Relaxed crystal structures

CaMnTiN3 (P4/nmm), relaxed in r2SCAN:
{"group": "P4/nmm", "origin": 2, "cell": {"a": 3.779, "c": 10.97}, "sites": [["Ca", "2c", 0.25, 0.25, 0.1012], ["Mn", "2c", 0.25, 0.25, 0.3905], ["Ti", "2c", 0.25, 0.25, 0.7175], ["N", "2c", 0.25, 0.25, 0.886], ["N", "4f", 0.75, 0.25, 0.3443]]}

CaMnTiN3 (Cmcm), relaxed in r2SCAN:
{"group": "Cmcm", "cell": {"a": 3.203, "b": 10.965, "c": 8.177}, "sites": [["Ca", "4c", 0, 0.7152, 0.25], ["Mn", "4c", 0, 0.4483, 0.25], ["Ti", "4a", 0, 0, 0], ["N", "8f", 0, 0.3776, 0.0522], ["N", "4c", 0, 0.0464, 0.25]]}

CaMnTiN3 (Cc), relaxed in r2SCAN:
{"group": "Cc", "cell": {"a": 10.562, "b": 5.973, "c": 5.111, "beta": 89.33}, "sites": [["Ca", "4a", 0, 0.3164, 0.99], ["Ti", "4a", 0.1738, 0.8367, 0.0135], ["Mn", "4a", 0.8328, 0.8389, 0.0153], ["N", "4a", 0.1946, 0.8594, 0.3867], ["N", "4a", 0.8054, 0.8618, 0.3833], ["N", "4a", 1.0068, 0.277, 0.4768]]}

CaMnTiN3 (Cmcm), relaxed in r2SCAN:
{"group": "Cmcm", "cell": {"a": 3.665, "b": 20.645, "c": 3.936}, "sites": [["Ca", "4c", 0, 0.196, 0.25], ["Mn", "4c", 0, 0.0452, 0.25], ["Ti", "4c", 0, 0.3994, 0.25], ["N", "4c", 0, 0.3103, 0.25], ["N", "4c", 0, 0.579, 0.25], ["N", "4c", 0, 0.9422, 0.25]]}

CaMnTiN3 (Pmmn), relaxed in r2SCAN:
{"group": "Pmmn", "origin": 2, "cell": {"a": 3.574, "b": 3.978, "c": 63.017}, "sites": [["Mn", "2a", 0.25, 0.25, 0.0078], ["Mn", "2b", 0.25, 0.75, 0.04], ["Mn", "2b", 0.25, 0.75, 0.9444], ["Mn", "2a", 0.25, 0.25, 0.9124], ["Mn", "2a", 0.25, 0.25, 0.1035], ["Mn", "2b", 0.25, 0.75, 0.1344], ["Ti", "2b", 0.25, 0.75, 0.8469], ["Ti", "2b", 0.25, 0.75, 0.2507], ["Ti", "2b", 0.25, 0.75, 0.7273], ["Ti", "2b", 0.25, 0.75, 0.3698], ["Ti", "2b", 0.25, 0.75, 0.6082], ["Ti", "2b", 0.25, 0.75, 0.489], ["Ca", "2b", 0.25, 0.75, 0.1842], ["Ca", "2b", 0.25, 0.75, 0.78], ["Ca", "2b", 0.25, 0.75, 0.3032], ["Ca", "2b", 0.25, 0.75, 0.6607], ["Ca", "2b", 0.25, 0.75, 0.4224], ["Ca", "2b", 0.25, 0.75, 0.5416], ["N", "2b", 0.25, 0.75, 0.0077], ["N", "2a", 0.25, 0.25, 0.0402], ["N", "2a", 0.25, 0.25, 0.9446], ["N", "2b", 0.25, 0.75, 0.912], ["N", "2b", 0.25, 0.75, 0.1026], ["N", "2a", 0.25, 0.25, 0.1375], ["N", "2a", 0.25, 0.25, 0.8525], ["N", "2b", 0.25, 0.75, 0.8177], ["N", "2b", 0.25, 0.75, 0.2216], ["N", "2b", 0.25, 0.75, 0.6983], ["N", "2b", 0.25, 0.75, 0.3408], ["N", "2b", 0.25, 0.75, 0.5791], ["N", "2b", 0.25, 0.75, 0.4599], ["N", "2a", 0.25, 0.25, 0.2576], ["N", "2a", 0.25, 0.25, 0.7343], ["N", "2a", 0.25, 0.25, 0.3768], ["N", "2a", 0.25, 0.25, 0.6151], ["N", "2a", 0.25, 0.25, 0.496]]}

CaMnTiN3 (Cm), relaxed in r2SCAN:
{"group": "Cm", "cell": {"a": 5.486, "b": 3.084, "c": 8.322, "beta": 103.34}, "sites": [["Ca", "2a", 0, 0, 0], ["Mn", "2a", 0.2138, 0, 0.6836], ["Ti", "2a", 0.8037, 0, 0.3337], ["N", "2a", 0.164, 0, 0.452], ["N", "2a", 0.3935, 0, 0.1844], ["N", "2a", 0.5921, 0, 0.7841]]}

CaMnTiN3 (Pmmn), relaxed in r2SCAN:
{"group": "Pmmn", "origin": 2, "cell": {"a": 3.367, "b": 3.974, "c": 10.458}, "sites": [["Ca", "2a", 0.25, 0.25, 0.2359], ["Mn", "2a", 0.25, 0.25, 0.9366], ["Ti", "2a", 0.25, 0.25, 0.5689], ["N", "2a", 0.25, 0.25, 0.7453], ["N", "2b", 0.25, 0.75, 0.5344], ["N", "2b", 0.25, 0.75, 0.9485]]}

CaMnTiN3 (Imm2), relaxed in r2SCAN:
{"group": "Imm2", "cell": {"a": 3.34, "b": 3.997, "c": 10.409}, "sites": [["Ca", "2a", 0, 0, 0.76], ["Ti", "2a", 0, 0, 0.0716], ["Mn", "2a", 0, 0, 0.4403], ["N", "2a", 0, 0, 0.2514], ["N", "2b", 0, 0.5, 0.0503], ["N", "2b", 0, 0.5, 0.4598]]}

CaMnTiN3 (C2/m), relaxed in r2SCAN:
{"group": "C2/m", "cell": {"a": 11.104, "b": 3.331, "c": 8.024, "beta": 110.84}, "sites": [["Ca", "2b", 0, 0.5, 0], ["Ca", "2d", 0, 0.5, 0.5], ["Ti", "4i", 0.1822, 0, 0.3335], ["Mn", "4i", 0.1863, 0, 0.8458], ["N", "4i", 0.0034, 0, 0.2602], ["N", "4i", 0.1944, 0, 0.091], ["N", "4i", 0.2107, 0, 0.6104]]}

CaMnTiN3 (C2/c), relaxed in r2SCAN:
{"group": "C2/c", "cell": {"a": 5.183, "b": 10.402, "c": 5.233, "beta": 100.4}, "sites": [["Ca", "4e", 0, 0.7529, 0.25], ["Ti", "4e", 0, 0.435, 0.25], ["Mn", "4e", 0, 0.0663, 0.25], ["N", "4e", 0, 0.2554, 0.25], ["N", "8f", 0.2511, 0.4531, 0.9901]]}

SrMnTiN3 (C2/m), relaxed in r2SCAN:
{"group": "C2/m", "cell": {"a": 11.095, "b": 3.633, "c": 8.01, "beta": 110.89}, "sites": [["Sr", "2b", 0, 0.5, 0], ["Sr", "2d", 0, 0.5, 0.5], ["Ti", "4i", 0.1848, 0, 0.3387], ["Mn", "4i", 0.1946, 0, 0.8499], ["N", "4i", 0.0081, 0, 0.257], ["N", "4i", 0.218, 0, 0.1037], ["N", "4i", 0.2266, 0, 0.6167]]}

CaMnTiN3 (Pnma), relaxed in r2SCAN:
{"group": "Pnma", "cell": {"a": 8.028, "b": 3.326, "c": 10.383}, "sites": [["Ca", "4c", 0.3793, 0.75, 0.2492], ["Ti", "4c", 0.1344, 0.25, 0.0665], ["Mn", "4c", 0.6219, 0.25, 0.0648], ["N", "4c", 0.1251, 0.25, 0.2456], ["N", "4c", 0.8702, 0.25, 0.0418], ["N", "4c", 0.3816, 0.25, 0.0529]]}

CaMnTiN3 (C2/m), relaxed in r2SCAN+U:
{"group": "C2/m", "cell": {"a": 11.191, "b": 3.358, "c": 8.046, "beta": 110.74}, "sites": [["Ca", "2b", 0, 0.5, 0], ["Ca", "2d", 0, 0.5, 0.5], ["Ti", "4i", 0.1811, 0, 0.3333], ["Mn", "4i", 0.1865, 0, 0.8453], ["N", "4i", 0.0044, 0, 0.2644], ["N", "4i", 0.1918, 0, 0.0904], ["N", "4i", 0.2137, 0, 0.6118]]}

CaMnTiN3 (C2/m), relaxed in r2SCAN:
{"group": "C2/m", "cell": {"a": 10.925, "b": 3.991, "c": 6.673, "beta": 107.22}, "sites": [["Ca", "2b", 0, 0.5, 0], ["Ca", "2d", 0, 0.5, 0.5], ["Ti", "4i", 0.1895, 0, 0.3391], ["Mn", "4i", 0.1774, 0, 0.8483], ["N", "4i", 0.0107, 0, 0.2517], ["N", "4i", 0.2157, 0.5, 0.3557], ["N", "4i", 0.1938, 0.5, 0.8541]]}

CaMnTiN3 (Pmmn), relaxed in r2SCAN:
{"group": "Pmmn", "origin": 2, "cell": {"a": 3.333, "b": 10.35, "c": 8.035}, "sites": [["Ca", "2a", 0.25, 0.25, 0.0975], ["Ca", "2a", 0.25, 0.25, 0.6397], ["Mn", "4e", 0.25, 0.5653, 0.1225], ["Ti", "4e", 0.25, 0.5673, 0.6357], ["N", "2b", 0.25, 0.75, 0.1363], ["N", "2b", 0.25, 0.75, 0.6135], ["N", "4e", 0.25, 0.5379, 0.3706], ["N", "4e", 0.25, 0.5582, 0.8804]]}

CaMnTiN3 (C2/m), relaxed in r2SCAN+rVV10:
{"group": "C2/m", "cell": {"a": 11.082, "b": 3.31, "c": 8.014, "beta": 110.86}, "sites": [["Ca", "2b", 0, 0.5, 0], ["Ca", "2d", 0, 0.5, 0.5], ["Ti", "4i", 0.1824, 0, 0.3336], ["Mn", "4i", 0.1859, 0, 0.8457], ["N", "4i", 0.0032, 0, 0.2596], ["N", "4i", 0.194, 0, 0.0908], ["N", "4i", 0.2092, 0, 0.6096]]}

CaMnTiN3 (Pnma), relaxed in r2SCAN+rVV10:
{"group": "Pnma", "cell": {"a": 15.694, "b": 3.074, "c": 10.756}, "sites": [["Ca", "4c", 0.0794, 0.25, 0.1105], ["Ca", "4c", 0.2212, 0.25, 0.6289], ["Mn", "4c", 0.0822, 0.25, 0.8245], ["Mn", "4c", 0.2977, 0.25, 0.3757], ["Ti", "4c", 0.3571, 0.25, 0.8744], ["Ti", "4c", 0.4716, 0.25, 0.1145], ["N", "4c", 0.0803, 0.25, 0.4951], ["N", "4c", 0.1905, 0.25, 0.2739], ["N", "4c", 0.2473, 0.25, 0.9707], ["N", "4c", 0.3696, 0.25, 0.2261], ["N", "4c", 0.4185, 0.25, 0.4432], ["N", "4c", 0.4748, 0.25, 0.7773]]}
